Relaxed point defects in ZnN6 (C2)

Each is one defect in a periodic cell, named by the atoms that it adds and removes. Nearby atoms may have rearranged, and its site needn't be the most stable one. Unless it was free, the lattice is the bulk crystal's, which may come from another functional.

One interstitial N atom (N61Zn10, charge -3), loosely relaxed in r2SCAN:
71
Lattice="-7.8713 0 -6.1227 5.4828 -8.4529 -0.1814 -8.5772 -2.8176 6.6668" pbc="T T T"
N -5.153 -4.521 -5.303
N -4.169 -7.343 -4.161
N -5.488 -4.633 -4.132
N -4.24 -1.779 -4.133
N -0.11 -7.645 -3.221
N -2.555 -4.567 -3.148
N -3.803 -7.424 -3.048
N -5.778 -4.725 -3.026
N -3.907 -1.794 -3.002
N -7.844 -1.699 -3.023
N -9.348 -4.686 -2.834
N -11.103 -1.766 -2.785
N -8.132 -7.703 -2.145
N -2.444 -4.43 -2.009
N -3.414 -7.425 -1.941
N -7.913 -1.824 -1.866
N -3.589 -1.709 -1.879
N -8.943 -4.682 -1.737
N -8.605 -7.766 -1.042
N 2.895 -7.259 -0.988
N -2.351 -4.221 -0.818
N -8.031 -1.894 -0.677
Zn 1.731 -5.599 -0.52
N -13.514 -4.661 -0.402
Zn -4.346 -7.688 -0.211
Zn -3.888 -2.827 -0.191
N -0.011 -8.78 -0.069
N -0.023 -7.636 -0.051
Zn -8.618 -5.766 -0.071
N -0.037 -6.409 -0.034
Zn -14.545 -2.92 -0.016
N 0.1 -0.808 0.012
N -5.614 -9.152 0.124
N -4.894 -5.118 0.099
N -11.073 -3.05 0.079
N 0.113 -2.029 0.121
N -5.579 -6.207 0.23
N -5.419 -3.889 0.234
N 0.144 -3.168 0.223
N -11.051 -1.906 0.181
Zn 3.824 -8.446 0.327
N -10.759 -6.503 0.449
N -10.881 -8.867 0.485
N -10.84 -7.718 0.472
Zn -1.839 -5.595 0.51
Zn -7.387 -8.232 0.641
N -6.862 -6.33 0.623
Zn -7.17 -3.197 0.567
N -2.793 -7.314 1.024
Zn -12.501 -5.708 0.951
N -2.818 -1.59 1.012
N -8.268 -10.147 1.138
N -8.813 -4.23 1.31
N -3.028 -7.49 2.207
N -1.903 -4.581 2.194
N -7.265 -1.909 2.22
N -3.034 -1.682 2.212
N -8.498 -10.334 2.319
N -8.899 -4.405 2.499
N -8.281 -7.624 2.624
N 0.165 -7.628 2.899
N -5.343 -10.294 3.344
N -3.253 -7.678 3.319
N -6.857 -2.03 3.31
N -5.06 -4.888 3.433
N -7.596 -7.542 3.563
N -9 -4.54 3.646
N -6.402 -2.063 4.398
N -5.496 -10.202 4.478
N -6.863 -7.398 4.491
N -5.327 -4.787 4.543

One interstitial N atom (N61Zn10, charge +2, atomic moments summing to 0.7 μB), loosely relaxed in r2SCAN:
71
Lattice="-7.8713 0 -6.1227 5.4828 -8.4529 -0.1814 -8.5772 -2.8176 6.6668" pbc="T T T"
N -5.327 -4.429 -5.106
N -4.472 -7.479 -4.126
N -4.444 -1.509 -4.127
N -5.49 -4.607 -3.909
N -0.661 -7.478 -3.365
N -2.154 -4.705 -3.207
N -7.389 -2.134 -3.152
N -3.924 -7.526 -3.085
N -4.037 -1.714 -3.041
N -5.634 -4.759 -2.782
N -9.348 -4.645 -2.847
N -11.532 -1.834 -2.776
N -7.952 -7.395 -2.451
N -2.354 -4.619 -2.082
N -3.383 -7.466 -2.046
N -7.6 -2.011 -2.034
N -3.611 -1.802 -1.952
N -8.981 -4.687 -1.727
N -7.92 -7.91 -1.442
N 2.801 -7.413 -0.984
N -2.595 -4.516 -0.886
N -7.851 -1.86 -0.844
N -13.735 -4.351 -0.501
N -7.681 -8.554 -0.38
Zn -3.109 -8.58 -0.448
Zn -3.687 -2.938 -0.355
Zn 1.934 -5.716 -0.335
Zn -15.019 -2.891 -0.211
N 0 -8.804 -0.068
N -5.565 -6.201 -0.058
N -11.367 -8.543 0.035
N 0.047 -7.659 -0.035
N 0.101 -6.435 -0.007
Zn -9.882 -4.941 -0.016
N -0.046 -3.27 0.005
N -0.096 -2.129 0.04
N -11.307 -7.406 0.144
N -5.502 -5.055 0.084
N -0.145 -0.901 0.079
N -5.442 -3.865 0.175
N -10.915 -3.127 0.24
N -4.869 -9.312 0.337
N -11.318 -6.191 0.282
Zn 3.553 -8.61 0.379
N -10.654 -2.015 0.387
N -8.753 -8.598 0.519
Zn -1.606 -5.542 0.475
Zn -7.237 -3.027 0.611
Zn -6.049 -7.884 0.91
N -2.688 -7.229 0.907
N -8.689 -9.902 1.01
Zn -13.084 -5.519 0.97
N -3.01 -1.781 1.07
N -8.373 -4.579 1.215
N -3.07 -7.357 2.061
N -7.419 -1.746 2.088
N -9.025 -10.001 2.229
N -1.794 -4.537 2.156
N -3.362 -1.828 2.239
N -8.48 -4.715 2.432
N -7.021 -7.505 2.498
N -1.838 -10.232 3.075
N -3.431 -7.435 3.149
N -5.199 -10.377 3.39
N -5.142 -4.696 3.389
N -6.688 -7.452 3.63
N -8.548 -4.849 3.567
N -1.753 -10.127 4.24
N -5.466 -10.31 4.505
N -5.487 -4.531 4.47
N -6.427 -7.327 4.759

One interstitial N atom (N61Zn10, charge -2, atomic moments summing to 0.7 μB), loosely relaxed in r2SCAN:
71
Lattice="-7.8713 0 -6.1227 5.4828 -8.4529 -0.1814 -8.5772 -2.8176 6.6668" pbc="T T T"
N -5.154 -4.527 -5.32
N -4.187 -7.354 -4.167
N -5.498 -4.629 -4.15
N -4.247 -1.783 -4.147
N -7.708 -7.622 -3.178
N -0.135 -7.647 -3.202
N -2.523 -4.575 -3.123
N -3.832 -7.419 -3.05
N -5.798 -4.711 -3.047
N -3.924 -1.808 -3.015
N -7.847 -1.691 -3.019
N -9.296 -4.672 -2.81
N -11.106 -1.757 -2.76
N -8.122 -7.673 -2.098
N -2.431 -4.441 -1.983
N -3.447 -7.4 -1.941
N -7.921 -1.798 -1.863
N -3.61 -1.725 -1.89
N -8.874 -4.673 -1.718
N -8.594 -7.722 -0.989
N 2.906 -7.285 -1.001
N -2.362 -4.235 -0.787
N -8.048 -1.844 -0.671
Zn 1.763 -5.632 -0.533
N -13.523 -4.653 -0.432
Zn -4.32 -7.704 -0.204
Zn -3.855 -2.815 -0.21
N -0.005 -8.798 -0.053
N -0.007 -7.654 -0.04
N -0.005 -6.427 -0.028
Zn -8.814 -5.774 -0.044
N -4.951 -5.065 -0.003
Zn -14.572 -2.929 -0.008
N 0.083 -0.832 0.005
N -11.037 -3.035 0.119
N 0.104 -2.053 0.116
N -5.613 -9.138 0.174
N -5.629 -6.216 0.169
N -5.457 -3.885 0.17
N 0.142 -3.191 0.219
N -11.034 -1.894 0.227
Zn 3.812 -8.469 0.33
N -10.904 -8.869 0.472
N -10.862 -7.722 0.468
N -10.786 -6.502 0.456
N -6.884 -6.355 0.457
Zn -1.755 -5.581 0.535
Zn -7.422 -8.309 0.647
Zn -7.222 -3.126 0.571
Zn -12.54 -5.708 0.93
N -2.813 -7.25 1.039
N -2.836 -1.612 1.032
N -8.298 -10.175 1.152
N -8.751 -4.274 1.334
N -3.023 -7.448 2.225
N -1.856 -4.565 2.222
N -7.201 -1.911 2.223
N -3.049 -1.694 2.233
N -8.526 -10.347 2.337
N -8.858 -4.436 2.527
N -8.181 -7.607 2.554
N -5.328 -10.323 3.331
N -3.221 -7.649 3.339
N -6.817 -2.02 3.323
N -5.101 -4.87 3.397
N -7.519 -7.54 3.515
N -8.972 -4.564 3.67
N -6.395 -2.029 4.423
N -5.482 -10.23 4.465
N -6.833 -7.413 4.475
N -5.355 -4.773 4.511

Zn in place of one N atom (N59Zn11, charge +1), loosely relaxed in r2SCAN:
70
Lattice="-7.8713 0 -6.1227 5.4828 -8.4529 -0.1814 -8.5772 -2.8176 6.6668" pbc="T T T"
N -5.186 -4.43 -5.185
N -4.279 -7.603 -4.126
N -5.004 -4.627 -4.026
N -4.105 -1.817 -3.995
N -1.79 -5.117 -3.213
N -0.175 -7.695 -3.074
N -3.949 -7.528 -3.021
N -7.647 -1.849 -2.96
N -4.822 -4.736 -2.88
N -3.694 -1.92 -2.899
N -7.309 -7.499 -2.824
N -9.296 -4.633 -2.84
N -11.181 -1.931 -2.688
N -3.613 -7.33 -1.887
N -8.763 -4.637 -1.791
N -3.303 -1.939 -1.791
N -7.868 -1.764 -1.837
N -7.69 -7.472 -1.742
Zn -3.395 -5.3 -1.511
N 2.634 -7.29 -0.912
N -8.116 -7.421 -0.596
N -8.122 -1.663 -0.645
Zn 1.637 -5.559 -0.39
N -13.701 -4.396 -0.412
Zn -3.724 -8.54 -0.215
Zn -9.12 -5.712 -0.173
Zn -3.553 -3.155 -0.188
N -0.123 -3.211 -0.105
N -0.129 -2.065 -0.078
N -0.157 -0.841 -0.05
N -11.205 -8.723 0.034
N -11.12 -7.583 0.098
N -0.158 -6.269 0.084
N -5.631 -6.023 0.097
Zn -14.858 -2.772 0.053
N -5.503 -9.374 0.215
N -0.136 -8.641 0.216
Zn 3.488 -8.624 0.231
N -0.149 -7.499 0.151
N -10.996 -6.367 0.192
N -5.628 -4.876 0.189
N -5.534 -3.659 0.242
N -11.017 -3.289 0.391
N -11.001 -2.142 0.395
Zn -1.972 -5.418 0.498
Zn -7.277 -2.815 0.725
Zn -7.249 -8.553 0.779
Zn -12.539 -5.326 0.852
N -2.963 -7.219 1.02
N -2.938 -1.794 1.099
N -8.353 -4.507 1.196
N -8.447 -10.144 1.268
N -2.103 -10.172 2.149
N -3.149 -7.314 2.225
N -1.956 -4.531 2.244
N -3.137 -1.875 2.304
N -7.165 -7.423 2.384
N -8.617 -4.643 2.381
N -8.606 -10.354 2.464
N -9.901 -7.644 2.495
N -1.698 -10.22 3.253
N -5.474 -10.224 3.433
N -3.296 -7.359 3.362
N -5.458 -4.631 3.38
N -6.868 -7.438 3.519
N -8.846 -4.747 3.502
N -1.294 -10.163 4.353
N -5.62 -4.529 4.509
N -5.69 -10.18 4.558
N -6.561 -7.336 4.648

Zn in place of one N atom (N59Zn11, charge +3), loosely relaxed in r2SCAN:
70
Lattice="-7.8713 0 -6.1227 5.4828 -8.4529 -0.1814 -8.5772 -2.8176 6.6668" pbc="T T T"
N -5.285 -4.514 -5.28
N -3.587 -7.192 -4.202
N -5.62 -4.655 -4.102
N -4.11 -1.899 -3.94
N -0.387 -7.58 -3.153
N -7.663 -7.487 -2.998
N -3.749 -7.348 -3.043
N -5.911 -4.759 -3
N -9.567 -4.562 -3.031
N -7.787 -1.844 -2.961
N -3.725 -2.033 -2.842
N -11.028 -1.75 -2.501
N -2.161 -4.883 -2.427
N -7.873 -7.379 -1.879
N -3.876 -7.349 -1.878
N -9.375 -4.482 -1.88
N -3.267 -2.117 -1.759
N -7.977 -1.73 -1.837
N -2.393 -5.348 -1.448
N 2.955 -7.401 -0.945
N -8.121 -7.233 -0.681
N -8.206 -1.586 -0.641
Zn 1.915 -5.776 -0.483
N -0.275 -3.324 -0.527
N 0.073 -8.964 -0.362
N -13.469 -4.625 -0.422
Zn -3.902 -8.485 -0.272
Zn -9.165 -5.569 -0.321
N -0.144 -2.197 -0.346
N -11.009 -8.732 -0.189
N 0.075 -7.826 -0.223
N -0.002 -0.997 -0.169
N 0.073 -6.617 -0.102
Zn -14.649 -3.038 0.004
Zn -4.088 -2.182 0.009
N -10.876 -7.727 0.317
N -5.511 -3.455 0.323
N -5.615 -9.287 0.368
Zn 3.928 -8.478 0.442
N -5.414 -5.82 0.415
N -5.435 -4.677 0.366
Zn -7.443 -8.578 0.625
N -10.996 -3.205 0.564
N -11.052 -2.063 0.558
Zn -1.583 -5.988 0.749
Zn -7.254 -2.616 0.711
N -10.73 -6.591 0.849
Zn -12.741 -5.691 1.03
N -2.899 -7.406 1.087
N -8.357 -4.334 1.089
N -8.541 -10.2 1.19
N -2.859 -1.397 1.295
N -1.899 -4.506 1.932
N -8.846 -4.574 2.147
N -1.908 -10.117 2.227
N -3.278 -7.402 2.256
N -8.762 -10.327 2.385
N -7.981 -7.549 2.424
N -3.02 -1.584 2.498
Zn -9.824 -6.805 2.648
N -9.359 -4.888 3.151
N -1.45 -10.266 3.299
N -3.614 -7.392 3.349
N -5.068 -10.507 3.431
N -7.321 -7.584 3.435
N -4.969 -4.656 3.414
N -0.994 -10.309 4.381
N -6.677 -7.577 4.391
N -5.33 -10.369 4.536
N -5.247 -4.661 4.524

Zn in place of one N atom (N59Zn11, charge -1), loosely relaxed in r2SCAN:
70
Lattice="-7.8713 0 -6.1227 5.4828 -8.4529 -0.1814 -8.5772 -2.8176 6.6668" pbc="T T T"
N -5.309 -4.558 -5.273
N -4.405 -7.437 -4.218
N -4.499 -1.812 -4.203
N -5.58 -4.64 -4.085
N -0.278 -7.648 -3.241
N -4.038 -7.495 -3.101
N -4.007 -1.873 -3.137
N -5.807 -4.695 -2.961
N -7.766 -1.895 -3.036
N -11.193 -1.91 -2.88
N -7.859 -7.304 -2.848
N -9.475 -4.716 -2.708
N -3.492 -1.851 -2.08
N -3.679 -7.44 -1.988
N -1.876 -4.812 -1.989
N -7.914 -1.787 -1.901
N -8.019 -7.309 -1.71
N -9.203 -4.649 -1.569
N 2.814 -7.37 -1.056
N -2.394 -4.563 -0.897
N -8.084 -1.653 -0.701
N -13.636 -4.535 -0.557
N -8.216 -7.28 -0.509
Zn 1.716 -5.74 -0.484
Zn -3.58 -2.996 -0.432
Zn -3.751 -8.522 -0.341
N 0.078 -8.926 -0.113
Zn -14.701 -2.852 -0.129
N 0.028 -7.784 -0.03
N -0.005 -6.563 0.049
N 0.033 -3.193 0.03
N 0.027 -2.048 -0.012
N 0.016 -0.824 -0.043
N -5.463 -4.903 0.14
N -5.4 -3.681 0.098
N -5.516 -9.321 0.176
N -11.028 -8.91 0.226
N -11.1 -7.763 0.232
N -5.54 -6.047 0.184
Zn 3.722 -8.519 0.27
N -11.133 -6.543 0.259
Zn -9.277 -5.613 0.309
N -11.06 -3.239 0.422
N -11.022 -2.096 0.386
Zn -1.769 -5.734 0.597
Zn -7.201 -2.853 0.645
Zn -7.283 -8.526 0.679
Zn -12.855 -5.711 0.816
N -2.807 -1.744 0.936
N -2.924 -7.365 1.023
N -8.373 -10.197 1.122
N -8.26 -4.321 1.354
N -1.594 -9.997 2
N -3.083 -1.84 2.121
N -3.201 -7.503 2.205
N -8.634 -10.346 2.305
N -1.878 -4.677 2.268
N -7.494 -7.546 2.394
N -8.225 -4.233 2.641
N -1.32 -10.136 3.128
N -5.384 -10.345 3.279
N -3.438 -7.605 3.323
Zn -10.063 -6.295 3.267
N -5.119 -4.78 3.299
N -7.028 -7.553 3.472
N -8.82 -4.857 3.52
N -1.011 -10.165 4.266
N -5.553 -10.281 4.412
N -5.422 -4.669 4.398
N -6.595 -7.454 4.561

Zn in place of one N atom (N59Zn11, charge -3), loosely relaxed in r2SCAN:
70
Lattice="-7.8713 0 -6.1227 5.4828 -8.4529 -0.1814 -8.5772 -2.8176 6.6668" pbc="T T T"
N -5.566 -4.47 -4.964
N -3.82 -7.217 -4.093
N -6.079 -4.759 -3.776
N -1.862 -4.814 -3.262
N -0.113 -7.583 -3.063
N -3.871 -7.876 -3.002
N -9.332 -4.675 -2.917
N -7.437 -1.878 -2.885
N -3.565 -1.724 -2.945
N -7.615 -7.611 -2.833
N -5.573 -4.712 -2.655
Zn -3.75 -5.283 -2.193
N -3.662 -7.221 -1.874
N -8.978 -4.631 -1.788
N -7.789 -1.791 -1.798
N -3.258 -1.783 -1.814
N -7.863 -7.493 -1.721
N 2.586 -7.285 -0.806
N -8.183 -1.687 -0.642
N -8.162 -7.352 -0.541
Zn -3.783 -8.389 -0.393
Zn -3.397 -3.276 -0.43
N -0.319 -3.172 -0.394
N -0.216 -2.036 -0.252
N -0.325 -6.313 -0.189
Zn -9.345 -5.679 -0.182
Zn 1.525 -5.519 -0.224
N -13.642 -4.59 -0.159
N -11.136 -8.836 -0.083
N -0.289 -7.528 -0.088
N -0.141 -0.826 -0.103
N -0.246 -8.674 0.001
N -11.127 -7.699 0.066
Zn -2.207 -5.396 0.127
N -5.512 -9.314 0.188
N -11.137 -6.487 0.238
N -10.973 -3.224 0.191
Zn -14.758 -2.921 0.163
N -10.993 -2.081 0.282
N -5.573 -5.993 0.415
N -5.571 -4.844 0.405
N -5.483 -3.627 0.366
Zn 3.623 -8.399 0.567
Zn -7.246 -2.79 0.687
Zn -7.231 -8.492 0.785
N -2.936 -7.232 1.009
N -2.883 -1.757 0.997
N -8.416 -4.495 1.152
N -8.42 -10.111 1.267
Zn -12.867 -5.909 1.31
N -1.781 -4.627 2.087
N -3.314 -1.936 2.124
N -2.969 -7.33 2.213
N -7.037 -7.463 2.433
N -8.559 -4.607 2.356
N -7.468 -1.831 2.413
N -8.567 -10.278 2.471
N -9.77 -7.378 2.54
N -12.442 -4.448 2.585
N -3.736 -2.119 3.18
N -2.979 -7.384 3.366
N -8.664 -4.669 3.499
N -7.041 -1.914 3.504
N -5.363 -10.207 3.581
N -6.772 -7.507 3.576
N -5.178 -4.863 3.687
N -1.13 -10.356 4.415
N -5.667 -10.166 4.696
N -6.492 -7.439 4.711
N -5.461 -4.73 4.794

Zn in place of one N atom (N59Zn11, charge +2, atomic moments summing to 0.7 μB), loosely relaxed in r2SCAN:
70
Lattice="-7.8713 0 -6.1227 5.4828 -8.4529 -0.1814 -8.5772 -2.8176 6.6668" pbc="T T T"
N -5.243 -4.503 -5.238
N -3.528 -7.225 -4.211
N -5.623 -4.626 -4.071
N -4.131 -1.829 -3.98
N -0.375 -7.646 -3.122
N -3.811 -7.383 -3.072
N -9.561 -4.644 -3.102
N -5.959 -4.718 -2.982
N -7.808 -1.888 -2.985
N -7.448 -7.664 -2.931
N -3.77 -1.859 -2.865
N -11.03 -1.884 -2.548
N -2.655 -4.644 -2.437
N -4.086 -7.405 -1.936
N -9.363 -4.615 -1.947
N -8.012 -1.76 -1.864
N -7.739 -7.505 -1.837
N -3.352 -1.822 -1.767
N -2.632 -5.057 -1.349
N 2.959 -7.373 -0.911
N -8.071 -7.317 -0.665
N -8.25 -1.605 -0.673
Zn 1.92 -5.733 -0.455
N -0.222 -3.342 -0.535
Zn -9.161 -5.674 -0.366
N -13.432 -4.661 -0.388
Zn -3.896 -8.464 -0.288
N -0.119 -2.213 -0.347
N 0.004 -1.012 -0.166
N 0.001 -8.888 -0.133
N -10.967 -8.774 -0.124
N 0.061 -7.739 -0.1
N 0.082 -6.531 -0.073
Zn -14.622 -3.067 0.026
Zn -4.164 -2.075 -0.019
Zn -1.744 -5.722 0.332
N -5.43 -4.634 0.347
N -5.539 -3.415 0.281
N -5.596 -9.281 0.403
Zn 3.929 -8.485 0.447
N -10.839 -7.753 0.358
N -5.388 -5.775 0.421
N -10.968 -3.198 0.581
N -11.027 -2.056 0.584
Zn -7.438 -8.599 0.706
Zn -7.33 -2.644 0.693
N -2.819 -7.329 0.94
N -10.678 -6.618 0.876
N -8.359 -4.411 1.035
Zn -12.635 -5.722 1.053
N -8.517 -10.248 1.225
N -2.847 -1.44 1.265
N -1.902 -4.527 1.872
N -3.039 -7.339 2.145
N -8.823 -4.635 2.116
N -2.011 -10.187 2.228
N -8.748 -10.385 2.418
N -7.963 -7.579 2.475
N -3.012 -1.667 2.46
Zn -9.882 -6.914 2.849
N -9.303 -4.928 3.138
N -3.222 -7.328 3.277
N -4.961 -4.72 3.439
N -5.104 -10.446 3.453
N -7.264 -7.593 3.454
N -7.009 -1.884 3.47
N -1.041 -10.389 4.357
N -6.6 -7.562 4.403
N -5.346 -10.326 4.566
N -5.228 -4.709 4.553

Zn in place of one N atom (N59Zn11, charge -2, atomic moments summing to 0.7 μB), loosely relaxed in r2SCAN:
70
Lattice="-7.8713 0 -6.1227 5.4828 -8.4529 -0.1814 -8.5772 -2.8176 6.6668" pbc="T T T"
N -5.414 -4.461 -5.055
N -3.824 -7.226 -4.086
N -5.678 -4.742 -3.832
N -2.067 -4.708 -3.327
N -0.165 -7.555 -3.075
N -3.9 -7.908 -3.015
N -9.33 -4.674 -2.908
N -11.536 -2.103 -2.876
N -7.455 -1.952 -2.9
N -3.708 -1.838 -2.947
N -7.596 -7.554 -2.837
N -5.238 -4.617 -2.715
N -3.663 -7.305 -1.868
Zn -3.573 -5.368 -1.873
N -8.936 -4.649 -1.796
N -3.35 -1.871 -1.83
N -7.792 -1.846 -1.809
N -7.852 -7.472 -1.723
N 2.604 -7.318 -0.819
N -8.167 -1.734 -0.65
N -8.161 -7.362 -0.542
Zn -3.77 -8.461 -0.366
Zn 1.6 -5.575 -0.251
N -13.677 -4.516 -0.285
Zn -3.412 -3.24 -0.333
N -0.282 -3.173 -0.33
Zn -9.298 -5.672 -0.165
N -0.199 -2.032 -0.218
N -11.145 -8.8 -0.066
N -0.276 -6.298 -0.093
N -0.145 -0.821 -0.1
N -0.24 -8.665 0.026
N -11.136 -7.661 0.046
N -0.262 -7.519 -0.031
Zn -14.799 -2.859 0.121
N -5.511 -9.35 0.232
N -11.128 -6.442 0.173
Zn -2.164 -5.418 0.245
N -10.987 -3.262 0.267
N -11 -2.118 0.342
N -5.61 -6.004 0.354
N -5.583 -4.855 0.371
N -5.477 -3.638 0.358
Zn 3.627 -8.407 0.584
Zn -7.238 -2.798 0.703
Zn -7.231 -8.508 0.783
N -2.949 -7.249 1.025
N -2.889 -1.761 1.032
Zn -12.858 -5.772 1.08
N -8.387 -4.504 1.175
N -8.447 -10.104 1.255
N -1.825 -4.603 2.109
N -2.997 -7.346 2.23
N -3.284 -1.934 2.175
N -7.117 -7.475 2.44
N -8.536 -4.613 2.379
N -7.502 -1.796 2.385
N -8.61 -10.261 2.459
N -9.907 -7.312 2.534
N -12.628 -4.531 2.601
N -1.593 -10.309 3.297
N -3.022 -7.399 3.381
N -8.646 -4.673 3.521
N -5.411 -10.303 3.555
N -6.819 -7.5 3.575
N -5.249 -4.787 3.552
N -1.171 -10.273 4.391
N -5.683 -10.227 4.674
N -6.512 -7.415 4.704
N -5.512 -4.657 4.662

N in place of one Zn atom (N61Zn9, charge +1), loosely relaxed in r2SCAN:
70
Lattice="-7.8713 0 -6.1227 5.4828 -8.4529 -0.1814 -8.5772 -2.8176 6.6668" pbc="T T T"
N -5.098 -4.456 -5.262
N -5.347 -4.599 -4.076
N -4.385 -1.723 -4.102
N -4.006 -7.526 -4.042
N -2.326 -4.634 -3.213
N -3.641 -7.652 -2.968
N -0.234 -7.519 -3.038
N -7.858 -1.792 -3.042
N -3.988 -1.725 -2.999
N -7.432 -7.513 -2.882
N -9.534 -4.818 -2.902
N -5.552 -4.703 -2.949
N -11.221 -1.941 -2.734
N -2.436 -4.49 -2.081
N -3.064 -7.472 -1.876
N -7.978 -1.86 -1.889
N -3.603 -1.624 -1.891
N -7.733 -7.426 -1.777
N -9.129 -4.677 -1.816
N 2.96 -7.311 -0.992
N -2.593 -4.336 -0.876
N -3.65 -8.066 -0.813
N -8.176 -1.839 -0.707
N -8.072 -7.319 -0.608
Zn 1.964 -5.616 -0.516
N -13.62 -4.526 -0.457
Zn -3.817 -2.787 -0.323
Zn -9.142 -5.656 -0.094
N -0.137 -8.648 0.037
N -0.014 -7.511 0.029
N 0.155 -6.298 0.013
N -0.004 -0.953 0.034
Zn -14.656 -2.897 0.08
Zn 3.664 -8.646 0.218
N -3.09 -7.536 0.24
N -5.493 -4.815 0.245
N -5.522 -3.59 0.216
N 0.011 -2.154 0.167
N -5.479 -5.959 0.274
N 0.041 -3.295 0.312
N -10.943 -7.688 0.446
N -10.904 -6.467 0.378
Zn -1.244 -4.984 0.407
N -10.958 -3.368 0.437
N -5.639 -9.474 0.468
N -10.993 -8.831 0.515
N -11.062 -2.217 0.541
Zn -7.328 -8.561 0.742
Zn -7.296 -2.817 0.728
Zn -12.58 -5.54 0.901
N -2.912 -1.678 1.071
N -8.503 -10.15 1.29
N -8.289 -4.501 1.258
N -3.644 -7.895 1.351
N -2.122 -4.9 2.134
N -3.142 -1.815 2.271
N -7.357 -1.71 2.345
N -7.535 -7.441 2.381
N -8.565 -4.616 2.442
N -8.678 -10.271 2.489
N -3.802 -7.876 2.471
N -1.553 -10.251 3.289
N -5.106 -10.398 3.373
N -7.034 -7.462 3.441
N -5.265 -4.672 3.351
N -8.801 -4.709 3.562
N -1.238 -10.211 4.419
N -5.342 -10.273 4.485
N -6.527 -7.381 4.501
N -5.485 -4.606 4.473

N in place of one Zn atom (N61Zn9, charge +3), loosely relaxed in r2SCAN:
70
Lattice="-7.8713 0 -6.1227 5.4828 -8.4529 -0.1814 -8.5772 -2.8176 6.6668" pbc="T T T"
N -5.176 -4.595 -5.237
N -4.329 -1.765 -4.218
N -5.621 -4.616 -4.098
N -4.106 -7.748 -3.857
N 0.035 -7.421 -3.187
N -2.596 -4.862 -3.165
N -4.052 -1.752 -3.076
N -7.334 -7.395 -3.015
N -6.021 -4.62 -3.021
N -7.369 -1.914 -3.001
N -9.694 -4.765 -2.894
N -11.177 -1.935 -2.78
N -4.083 -7.806 -2.715
N -2.588 -4.581 -2.053
N -7.662 -7.321 -1.92
N -7.728 -1.977 -1.9
N -3.793 -1.615 -1.94
N -9.47 -4.604 -1.755
N -4.106 -7.415 -1.535
N 3.005 -7.359 -0.993
N -2.609 -4.275 -0.868
N -8.028 -7.234 -0.754
N -8.165 -2.027 -0.779
N -4.019 -8.338 -0.482
Zn 1.916 -5.724 -0.547
N -13.434 -4.574 -0.451
Zn -3.808 -2.728 -0.333
N -5.256 -8.969 -0.097
N 0.076 -6.295 -0.059
Zn -9.199 -5.696 -0.146
N -5.172 -10.241 0.001
N -0.366 -8.622 -0.001
N -0.165 -7.496 -0.026
Zn -14.454 -2.919 0.104
N 0.176 -0.899 0.118
N 0.128 -2.106 0.204
Zn 3.828 -8.579 0.281
N -5.504 -5.927 0.337
N -5.49 -4.783 0.305
N -5.503 -3.558 0.28
N 0.089 -3.251 0.305
N -10.885 -6.611 0.443
Zn -1.228 -4.905 0.374
N -10.886 -2.878 0.379
N -10.858 -7.833 0.523
N -3.323 -7.634 0.495
N -10.839 -8.977 0.603
Zn -7.265 -8.347 0.648
Zn -7.29 -2.828 0.783
Zn -12.632 -5.782 0.914
N -2.842 -1.641 1.035
N -8.029 -10.121 1.162
N -8.437 -4.471 1.214
N -3.662 -7.877 1.674
N -2.122 -4.87 2.096
N -3.088 -1.804 2.224
N -7.317 -7.324 2.306
N -8.301 -10.189 2.363
N -8.672 -4.636 2.408
N -7.44 -1.799 2.432
N -3.77 -7.955 2.805
N -5.188 -10.407 3.344
N -1.495 -10.304 3.33
N -5.165 -4.751 3.339
N -6.917 -7.437 3.405
N -8.87 -4.77 3.529
N -1.046 -10.243 4.413
N -5.356 -10.313 4.472
N -6.507 -7.434 4.503
N -5.348 -4.677 4.468

N in place of one Zn atom (N61Zn9, charge -1), loosely relaxed in r2SCAN:
70
Lattice="-7.8713 0 -6.1227 5.4828 -8.4529 -0.1814 -8.5772 -2.8176 6.6668" pbc="T T T"
N -5.171 -4.361 -5.349
N -4.921 -7.322 -4.302
N -5.359 -4.388 -4.15
N -4.175 -1.752 -4.066
N -5.219 -7.147 -3.245
N 0.186 -7.557 -3.053
N -7.528 -1.865 -3.125
N -7.916 -7.679 -3.002
N -1.868 -4.703 -2.98
N -5.48 -4.389 -3.002
N -3.763 -1.792 -2.973
N -9.235 -4.618 -2.826
N -11.357 -1.878 -2.806
N -2.553 -7.656 -2.598
N -7.743 -1.958 -1.986
N -8.007 -7.595 -1.861
N -2.217 -4.632 -1.888
N -3.367 -1.751 -1.863
N -8.758 -4.75 -1.761
N -2.626 -7.654 -1.493
N 2.808 -7.173 -1.105
N -8.044 -1.938 -0.826
N -8.125 -7.473 -0.655
N -2.608 -4.555 -0.734
Zn 1.71 -5.496 -0.519
N -13.724 -4.507 -0.446
Zn -3.748 -2.927 -0.31
Zn -9.096 -5.753 -0.105
N -0.005 -8.763 -0.028
Zn 3.505 -8.583 0.039
N 0.005 -7.618 0.021
N -0.039 -3.22 0.012
N -0.115 -2.08 -0.005
N -0.17 -0.854 -0.036
N -5.7 -9.752 0.052
N -0.002 -6.392 0.074
Zn -14.843 -2.87 0.092
N -5.514 -6.074 0.154
N -5.48 -4.931 0.196
N -5.457 -3.703 0.249
N -10.976 -3.644 0.294
N -11.116 -2.479 0.28
N -10.827 -6.509 0.549
Zn -7.219 -8.686 0.616
N -10.957 -7.72 0.597
Zn -7.258 -2.858 0.645
N -11.074 -8.858 0.657
Zn -1.834 -5.72 0.708
Zn -12.376 -5.294 0.791
N -2.943 -1.664 1.021
N -8.237 -4.578 1.239
N -8.449 -10.229 1.255
N -2.809 -7.208 1.456
N -7.419 -7.522 2.206
N -1.799 -4.403 2.226
N -3.22 -1.769 2.208
N -7.419 -1.839 2.327
N -8.549 -4.633 2.414
N -8.447 -10.334 2.468
N -3.134 -7.278 2.609
N -1.64 -10.322 3.276
N -5.268 -10.149 3.251
N -7.114 -7.48 3.338
N -5.477 -4.672 3.342
N -8.821 -4.657 3.532
N -3.475 -7.414 3.714
N -1.34 -10.232 4.413
N -5.499 -10.082 4.37
N -6.82 -7.318 4.462
N -5.648 -4.595 4.474
